Relaxed crystal structures

Er3AlN (Pm-3m), relaxed in r2SCAN:
{"group": "Pm-3m", "cell": {"a": 4.689}, "sites": [["Er", "3c", 0, 0.5, 0.5], ["Al", "1a", 0, 0, 0], ["N", "1b", 0.5, 0.5, 0.5]]}

Ca3GeN (Pm-3m), relaxed in r2SCANh:
{"group": "Pm-3m", "cell": {"a": 4.792}, "sites": [["Ca", "3c", 0, 0.5, 0.5], ["Ge", "1a", 0, 0, 0], ["N", "1b", 0.5, 0.5, 0.5]]}
